Relaxed structures: Fm-3m PrH2(111) on P63/mmc Ru(0001)

4 cells of PrH2(111) on 9 of Ru(0001), with [01-1] along [11-20]; the film is strained by +3.3% and +3.3% in the plane and −1.0% along its normal. The learned potential PET-MAD placed the film on the substrate, for up to three pairs of terminations. DFT then relaxed up to 6 Å on each side of the interface, with the rest of the substrate held and the rest of the film rigid, and the same atoms of each slab alone.

The interface (32 H, 16 Pr and 54 Ru atoms), relaxed in r2SCAN+rVV10:
102
Lattice="8.0975 0 0 -4.0488 7.0126 0 0 0 38.4" pbc="T T F"
Ru 0.001 1.557 7.366
Ru 2.7 1.557 7.366
Ru 5.399 1.557 7.366
Ru -1.349 3.895 7.366
Ru 1.35 3.895 7.366
Ru 4.05 3.895 7.366
Ru -2.698 6.232 7.366
Ru 0.001 6.232 7.366
Ru 2.7 6.232 7.366
Ru 1.35 0.779 9.419
Ru 4.049 0.779 9.419
Ru 6.748 0.779 9.419
Ru 0 3.117 9.419
Ru 2.699 3.117 9.419
Ru 5.399 3.117 9.419
Ru -1.349 5.455 9.419
Ru 1.35 5.455 9.419
Ru 4.049 5.455 9.419
Ru -0.001 1.557 11.57
Ru 2.699 1.557 11.57
Ru 5.398 1.557 11.57
Ru -1.35 3.895 11.57
Ru 1.349 3.895 11.57
Ru 4.048 3.895 11.57
Ru -2.7 6.232 11.57
Ru -0.001 6.232 11.57
Ru 2.699 6.232 11.57
Ru 1.376 0.75 13.721
Ru 4.086 0.756 13.726
Ru 6.765 0.759 13.734
Ru 0.013 3.107 13.725
Ru 2.736 3.106 13.721
Ru 5.425 3.103 13.737
Ru -1.325 5.435 13.737
Ru 1.375 5.447 13.734
Ru 4.075 5.437 13.743
Ru 0.002 1.545 15.792
Ru 2.712 1.549 15.784
Ru 1.36 3.898 15.792
Ru 5.402 1.551 15.864
Ru -1.356 3.898 15.869
Ru 4.071 3.896 15.869
Ru -2.69 6.212 15.869
Ru 0.006 6.232 15.864
Ru 2.707 6.228 15.869
Ru 1.36 0.815 17.853
Ru 4.021 0.794 17.89
Ru 6.78 0.795 17.895
Ru 0.047 3.088 17.853
Ru 2.672 3.088 17.853
Ru 1.351 5.416 17.895
Ru 5.416 3.053 18.019
Ru -1.287 5.468 18.019
Ru 4.013 5.473 18.015
H 5.419 2.61 19.717
H -0.903 5.687 19.717
H 3.624 5.698 19.712
Pr 1.36 7.005 20.512
Pr 1.372 0.02 20.591
Pr -0.627 3.477 20.589
Pr 3.367 3.474 20.591
H 3.485 1.103 21.33
H 7.346 1.095 21.332
H 1.374 4.776 21.332
H -2.699 4.673 21.378
H 1.378 2.319 21.54
H 1.362 7.004 22.998
H -0.667 3.5 23.055
H 3.392 3.506 23.053
H -2.691 6.995 23.053
Pr 3.411 1.146 23.734
Pr 7.396 1.145 23.737
Pr -2.685 4.666 23.727
Pr 1.356 4.708 23.736
H 1.362 2.329 24.527
H 5.412 2.334 24.505
H -0.666 5.831 24.505
H 3.394 5.831 24.501
H -0.656 1.158 26.097
H 3.393 1.158 26.097
H -2.68 4.664 26.097
H 1.368 4.664 26.097
Pr 1.367 2.324 26.913
Pr 5.416 2.324 26.913
Pr -0.657 5.831 26.913
Pr 3.392 5.831 26.913
H -0.658 3.495 27.736
H 3.39 3.495 27.736
H -2.683 7.001 27.736
H 1.366 7.001 27.736
H 1.368 2.319 29.388
H 5.417 2.319 29.388
H -0.656 5.825 29.388
H 3.393 5.825 29.388
Pr -0.653 3.494 30.078
Pr 3.396 3.494 30.078
Pr -2.677 7.001 30.078
Pr 1.371 7.001 30.078
H -0.656 1.156 30.943
H 3.393 1.156 30.943
H -2.681 4.663 30.943
H 1.368 4.663 30.943

The strained slab of Fm-3m PrH2(111) alone (32 H and 16 Pr atoms), relaxed in r2SCAN+rVV10:
48
Lattice="8.0975 0 0 -4.0488 7.0126 0 0 0 25.6" pbc="T T F"
H 1.366 2.33 7.282
H 5.415 2.33 7.282
H -0.658 5.837 7.282
H 3.391 5.837 7.282
Pr -0.656 3.498 8.178
Pr 3.393 3.498 8.178
Pr -2.68 7.004 8.178
Pr 1.369 7.004 8.178
H -0.661 1.164 8.802
H 3.388 1.164 8.802
H -2.686 4.67 8.802
H 1.363 4.67 8.802
H 1.357 0 10.475
H 5.406 0 10.475
H -0.667 3.506 10.475
H 3.381 3.506 10.475
Pr -0.674 1.173 11.238
Pr 3.374 1.173 11.238
Pr -2.699 4.679 11.238
Pr 1.35 4.679 11.238
H 1.366 2.333 12.031
H 5.415 2.333 12.031
H -0.658 5.839 12.031
H 3.39 5.839 12.031
H -0.661 1.168 13.613
H 3.388 1.168 13.613
H -2.685 4.674 13.613
H 1.364 4.674 13.613
Pr 1.363 2.335 14.429
Pr 5.411 2.335 14.429
Pr -0.662 5.841 14.429
Pr 3.387 5.841 14.429
H -0.663 3.505 15.252
H 3.386 3.505 15.252
H -2.688 7.011 15.252
H 1.361 7.011 15.252
H 1.364 2.329 16.904
H 5.413 2.329 16.904
H -0.661 5.836 16.904
H 3.388 5.836 16.904
Pr -0.658 3.505 17.594
Pr 3.391 3.505 17.594
Pr -2.682 7.011 17.594
Pr 1.367 7.011 17.594
H -0.661 1.167 18.459
H 3.388 1.167 18.459
H -2.685 4.673 18.459
H 1.363 4.673 18.459
